Relaxed surfaces of SbCu24Al7 (Amm2)

Miller indices refer to the conventional cell with roughly a = 7.3 Å, b = 10.4 Å, c = 10.4 Å. A slab's termination, or an adsorbate's site, needn't be the most stable one. Unless it was free, the lattice is the bulk crystal's, which may come from another functional.

A (120) slab (21 Al, 72 Cu and 3 Sb atoms), relaxed in r2SCAN with the first 32 atoms held:
96
Lattice="10.3493 0 0 5.0692 9.0228 0 0 0 25.0573" pbc="T T F"
Al 2.74 1.444 11.416
Cu 10.414 1.512 11.437
Cu 5.266 1.572 11.441
Al 7.842 1.557 11.423
Cu 3.99 3.809 11.395
Cu 6.514 3.828 11.422
Cu 9.016 3.826 11.441
Sb 11.651 3.9 11.416
Al 5.211 6.073 11.409
Cu 7.789 6.076 11.399
Cu 10.333 6.153 11.416
Cu 13.007 6.162 11.39
Cu 6.459 8.327 11.39
Cu 9.077 8.3 11.416
Cu 11.647 8.333 11.432
Cu 14.231 8.344 11.41
Al 7.802 7.598 13.414
Cu 1.332 0.79 13.539
Cu 3.945 0.799 13.545
Cu 6.507 0.786 13.541
Cu 9.081 0.776 13.544
Cu 7.751 3.026 13.537
Al 5.181 3.051 13.541
Cu 3.866 5.299 13.541
Cu 6.481 5.267 13.495
Cu 9.038 5.3 13.543
Cu 5.109 7.596 13.458
Cu 10.324 7.559 13.537
Al 12.894 7.556 13.541
Cu 2.613 3.004 13.586
Cu 11.604 5.34 13.624
Al 10.283 2.994 13.667
Sb 6.595 0.927 6.688
Al 10.488 3.1 7.116
Al 13.06 7.487 7.14
Al 7.819 7.605 7.12
Cu 1.441 0.832 7.216
Cu 9.239 0.837 7.208
Cu 2.7 3.086 7.23
Cu 7.924 3.161 7.249
Cu 4.04 5.36 7.179
Cu 9.137 5.378 7.213
Cu 11.718 5.351 7.18
Cu 5.256 7.607 7.241
Cu 10.414 7.569 7.236
Cu 3.969 0.836 7.264
Cu 5.262 3.174 7.271
Cu 6.575 5.386 7.271
Al 2.748 4.65 9.137
Cu 10.403 4.629 9.233
Al 0.121 0.089 9.275
Cu 2.719 0.062 9.31
Al 5.303 0.071 9.319
Cu 7.857 0.081 9.271
Cu 1.414 2.301 9.29
Cu 3.988 2.336 9.323
Cu 6.568 2.311 9.308
Cu 9.168 2.332 9.331
Cu 5.269 4.602 9.309
Al 7.841 4.597 9.296
Cu 3.944 6.883 9.328
Cu 6.52 6.865 9.336
Cu 9.099 6.863 9.315
Cu 11.702 6.863 9.313
Cu 2.631 0.098 15.631
Cu 10.325 0.092 15.647
Cu 6.455 2.261 15.64
Cu 9.045 6.756 15.629
Al 5.197 0.011 15.662
Cu 7.778 0.017 15.651
Cu 9.028 2.218 15.687
Cu 1.288 2.271 15.666
Cu 3.88 2.269 15.655
Al 7.799 4.411 15.687
Al 2.56 4.52 15.676
Cu 5.13 4.477 15.662
Cu 10.324 4.528 15.676
Sb 6.347 6.843 15.727
Cu 11.568 6.789 15.666
Cu 14.081 6.791 15.651
Cu 5.143 1.498 17.727
Cu 10.318 1.511 17.724
Cu 3.83 3.743 17.746
Cu 11.594 3.758 17.737
Cu 12.846 6.015 17.744
Cu 8.938 8.26 17.73
Cu 11.534 8.263 17.724
Cu 14.111 8.263 17.738
Cu 6.405 3.74 17.758
Cu 9.016 3.734 17.762
Al 2.555 1.511 17.867
Al 7.717 1.489 17.857
Cu 7.699 5.962 17.878
Al 10.261 6.006 17.876
Cu 6.339 8.326 17.913
Al 5.028 5.974 18.161

A (011) slab (14 Al, 48 Cu and 2 Sb atoms), relaxed in r2SCAN with the first 32 atoms held:
64
Lattice="7.2217 0 0 0 7.4132 0 0 0 27.2727" pbc="T T F"
Cu 1.817 0.001 10.848
Cu 5.405 0.001 10.848
Cu 0 1.818 10.83
Cu 3.611 1.847 10.859
Cu 1.831 3.689 10.867
Cu 5.391 3.689 10.867
Cu 0 5.554 10.863
Cu 3.611 5.554 10.87
Al 0 0.093 12.6
Al 0 3.588 12.61
Cu 1.831 1.845 12.701
Cu 5.391 1.845 12.701
Al 3.611 3.697 12.72
Cu 1.826 5.544 12.655
Cu 5.395 5.544 12.655
Al 3.611 7.396 12.7
Cu 1.854 0.055 14.553
Cu 5.367 0.055 14.553
Cu 0 1.83 14.566
Cu 3.611 1.837 14.566
Cu 1.826 3.622 14.566
Cu 5.395 3.622 14.566
Cu 3.611 5.533 14.566
Sb 0 5.595 14.629
Cu 1.817 1.805 16.426
Cu 5.405 1.805 16.426
Al 3.611 3.656 16.418
Al 3.611 7.378 16.421
Cu 0 0.023 16.48
Al 0 3.556 16.528
Cu 1.854 5.509 16.501
Cu 5.367 5.509 16.501
Sb 0 5.582 6.729
Cu 1.83 0.034 7.33
Cu 5.392 0.034 7.33
Cu 3.611 1.843 7.33
Cu 1.824 3.655 7.305
Cu 5.398 3.655 7.305
Cu 0 1.824 7.387
Cu 3.611 5.554 7.354
Al 3.611 3.697 9.04
Cu 1.798 1.843 9.073
Cu 5.423 1.843 9.073
Al 0 3.698 9.071
Cu 1.761 5.55 9.054
Cu 5.461 5.55 9.054
Cu 0 7.369 9.053
Al 3.611 7.409 9.05
Cu 3.611 1.808 18.241
Cu 1.803 7.375 18.244
Cu 5.418 7.375 18.244
Cu 0 1.778 18.276
Cu 1.821 3.648 18.265
Cu 5.401 3.648 18.265
Cu 0 5.512 18.254
Cu 3.611 5.512 18.283
Cu 1.807 1.803 20.011
Cu 5.415 1.803 20.011
Cu 1.799 5.511 20.009
Cu 5.423 5.511 20.009
Al 3.611 3.648 20.093
Al 0 3.651 20.064
Al 0 7.354 20.071
Al 3.611 7.37 20.06

A (102) slab (21 Al, 72 Cu and 3 Sb atoms), relaxed in r2SCAN with the first 32 atoms held:
96
Lattice="10.3493 0 0 -5.0093 9.0563 0 0 0 25.0544" pbc="T T F"
Cu 0.065 4.491 11.446
Al 2.74 4.487 11.374
Cu 1.441 6.826 11.446
Al 5.181 0.006 11.483
Cu 7.759 0.016 11.482
Cu 1.332 2.269 11.493
Cu 3.945 2.266 11.504
Cu 6.507 2.266 11.491
Cu 9.081 2.259 11.482
Cu 5.266 4.507 11.504
Al 7.842 4.52 11.483
Cu -1.173 6.794 11.492
Cu 3.999 6.793 11.493
Cu 10.303 0.027 11.561
Cu 2.628 0.054 11.559
Cu 6.565 6.731 11.559
Cu 1.267 0.764 13.612
Cu 3.852 0.789 13.614
Cu 6.429 0.801 13.592
Cu 9.047 0.768 13.575
Al -0.066 2.909 13.606
Cu 2.613 2.988 13.587
Al 5.181 3.047 13.616
Cu 7.751 3.042 13.592
Cu -1.334 5.285 13.619
Cu 3.99 5.323 13.587
Cu 6.514 5.304 13.614
Al -2.494 7.573 13.61
Cu 5.285 7.577 13.612
Cu 0.07 7.665 13.619
Al 2.763 7.707 13.606
Sb 1.302 5.335 13.68
Al -2.33 7.476 6.926
Cu 1.414 0.756 7.165
Al 0.128 2.982 7.163
Al 2.793 7.5 7.163
Cu 5.363 7.453 7.165
Cu 3.974 0.713 7.32
Cu 6.565 0.709 7.341
Cu 9.16 0.702 7.306
Cu 2.708 3.006 7.293
Cu 5.319 2.966 7.338
Cu 7.897 2.968 7.341
Cu -1.133 5.232 7.302
Cu 4.02 5.231 7.293
Cu 6.64 5.234 7.32
Cu 1.445 5.251 7.299
Cu 0.213 7.516 7.302
Cu 4.008 3.739 9.337
Cu 5.248 1.49 9.388
Al 7.833 1.484 9.381
Cu 0.048 1.588 9.396
Al 2.704 1.625 9.361
Cu 6.576 3.743 9.388
Cu -1.198 3.759 9.383
Cu 1.371 3.783 9.375
Al 5.227 5.904 9.361
Cu -2.431 5.97 9.382
Al 0.125 6.029 9.366
Cu 2.693 6.026 9.375
Cu 3.974 8.246 9.396
Sb -3.722 8.297 9.395
Cu -1.061 8.293 9.382
Cu 1.471 8.285 9.383
Cu -0.06 1.531 15.721
Al 7.723 1.549 15.704
Al 2.543 1.552 15.735
Cu 5.155 1.555 15.748
Cu -1.326 3.812 15.701
Cu 3.871 3.82 15.699
Cu 6.475 3.793 15.748
Cu -2.569 6.089 15.688
Al 5.212 6.08 15.735
Cu -3.81 8.349 15.697
Cu -1.232 8.357 15.688
Cu 1.363 8.372 15.701
Cu 3.971 8.367 15.721
Cu 1.26 3.756 15.766
Cu -0.032 6.122 15.772
Cu 2.664 6.136 15.766
Cu 7.648 0.019 17.777
Cu 2.457 0.057 17.782
Cu 1.217 2.311 17.808
Cu 3.76 2.322 17.803
Cu 9.025 2.355 17.777
Cu -0.016 4.596 17.763
Cu 5.128 4.642 17.803
Cu 1.311 6.846 17.763
Cu -1.311 6.875 17.767
Cu 3.907 6.872 17.808
Cu 6.48 6.879 17.782
Al 10.242 0.063 17.901
Al 2.547 4.601 17.887
Al -2.536 4.72 17.852
Al -0.018 8.991 17.852
Sb 6.369 2.347 18.406

A (100) slab (14 Al, 48 Cu and 2 Sb atoms), relaxed in r2SCAN with the first 32 atoms held:
64
Lattice="7.4132 0 0 0.0419 7.4131 0 0 0 26.9066" pbc="T T F"
Cu 3.664 1.849 10.719
Cu 0.097 1.862 10.69
Cu 1.886 3.713 10.714
Cu 5.586 3.76 10.719
Cu 3.731 5.548 10.714
Cu 0.042 5.566 10.728
Cu 5.593 7.327 10.69
Cu 1.889 7.402 10.728
Cu 1.872 1.849 12.545
Sb 5.637 1.786 12.545
Al 0.135 3.814 12.545
Al 3.63 3.804 12.545
Cu 1.86 5.584 12.545
Cu 5.596 5.552 12.545
Cu 0.107 7.348 12.545
Al 3.64 7.3 12.545
Cu 3.664 1.849 14.371
Cu 0.097 1.862 14.399
Cu 1.886 3.713 14.375
Cu 5.586 3.76 14.371
Cu 3.731 5.548 14.375
Cu 0.042 5.566 14.362
Cu 5.593 7.327 14.399
Cu 1.889 7.402 14.362
Cu 1.879 1.849 16.156
Cu 5.575 1.848 16.156
Al 0.025 3.715 16.156
Al 3.739 3.695 16.156
Cu 5.596 5.545 16.156
Cu 1.889 5.556 16.156
Al 0.048 7.407 16.156
Al 3.74 7.409 16.156
Cu 5.564 0.006 7.271
Cu 3.734 1.844 7.264
Cu 7.418 1.849 7.271
Cu 1.876 3.701 7.266
Cu 5.59 3.69 7.264
Cu 0.036 5.556 7.269
Cu 3.743 5.558 7.266
Cu 1.899 7.408 7.269
Cu 1.874 1.848 8.934
Al 0.027 3.709 8.936
Al 3.734 3.7 8.925
Cu 5.596 5.549 8.934
Al 0.048 7.407 8.939
Al 3.746 7.407 8.936
Cu 5.573 1.85 8.968
Cu 1.89 5.555 8.955
Cu 1.849 0.009 17.906
Cu 1.89 3.685 17.893
Cu 3.76 5.543 17.893
Cu 7.435 5.564 17.906
Cu 5.552 0.041 17.962
Cu 3.768 1.854 17.976
Cu 7.383 1.862 17.962
Cu 5.58 3.655 17.976
Cu 1.861 1.853 19.579
Cu 1.878 5.567 19.614
Cu 5.591 5.562 19.579
Cu 0.11 7.345 19.624
Al 0.121 3.819 19.689
Al 3.648 3.787 19.695
Al 3.635 7.314 19.689
Sb 5.644 1.779 20.31
